Relaxed point defects in Nb10C7 (C2/m)

Each is one defect in a periodic cell, named by the atoms that it adds and removes. Nearby atoms may have rearranged, and its site needn't be the most stable one. Unless it was free, the lattice is the bulk crystal's, which may come from another functional.

One interstitial F atom (C28FNb40), relaxed in LDA with the lattice free:
69
Lattice="-4.5308 7.743 5.1069 4.5308 7.743 -5.1069 -1.7594 0 -10.2021" pbc="T T T"
C 1.868 6.153 -12.767
C 1.859 9.285 -12.769
Nb 0.125 12.426 -11.564
Nb 0.015 9.254 -11.476
Nb 0.046 6.117 -11.441
Nb 2.672 7.716 -11.418
C 0.956 7.721 -10.223
Nb -0.845 1.561 -8.974
Nb 1.857 6.168 -8.982
Nb -0.767 7.733 -9.003
Nb 1.844 9.334 -9.006
Nb -0.858 13.909 -8.982
Nb -0.937 10.769 -8.854
Nb -0.926 4.687 -8.836
C 0.029 6.172 -7.654
C 0.042 9.316 -7.667
C -2.673 10.824 -7.659
C 0.022 12.386 -7.656
C 0.04 3.086 -7.65
C -2.655 4.629 -7.63
Nb -1.913 6.424 -6.553
Nb -1.742 2.966 -6.518
Nb 1.051 4.717 -6.512
Nb -4.403 10.775 -6.459
Nb 1.003 10.769 -6.483
Nb -1.703 12.43 -6.472
Nb -4.572 7.731 -6.318
Nb 0.846 7.743 -6.32
Nb -1.789 9.319 -6.343
C -0.877 1.546 -5.107
F -0.877 4.912 -5.107
C -3.567 6.173 -5.105
C 1.813 6.173 -5.11
C -0.877 7.719 -5.107
C -3.582 9.309 -5.103
C 1.828 9.309 -5.112
C -0.877 13.913 -5.107
Nb -2.6 7.743 -3.895
Nb 2.817 7.731 -3.897
Nb 0.035 9.319 -3.872
Nb -0.013 2.966 -3.697
Nb -2.805 4.717 -3.703
Nb 0.158 6.424 -3.662
Nb -2.757 10.769 -3.732
Nb -0.052 12.43 -3.743
C -1.794 3.086 -2.565
C 0.901 4.629 -2.584
C -1.784 6.172 -2.561
C 0.919 10.824 -2.556
C -1.776 12.386 -2.559
C -1.797 9.316 -2.548
Nb -0.828 4.687 -1.379
Nb -0.817 10.769 -1.361
Nb -0.91 1.561 -1.241
Nb -3.612 6.168 -1.232
Nb -0.988 7.733 -1.211
Nb -3.598 9.334 -1.209
Nb -0.897 13.909 -1.233
C 0.002 6.158 -0.006
C -2.711 7.721 0.008
C 0.002 9.288 -0.006
Nb -1.8 6.117 1.226
Nb -4.427 7.716 1.203
Nb -1.769 9.254 1.261
Nb -1.879 12.426 1.349
Nb -1.883 3.032 1.351
C -3.623 6.153 2.552
C -3.613 9.285 2.554
C -4.528 7.739 5.101
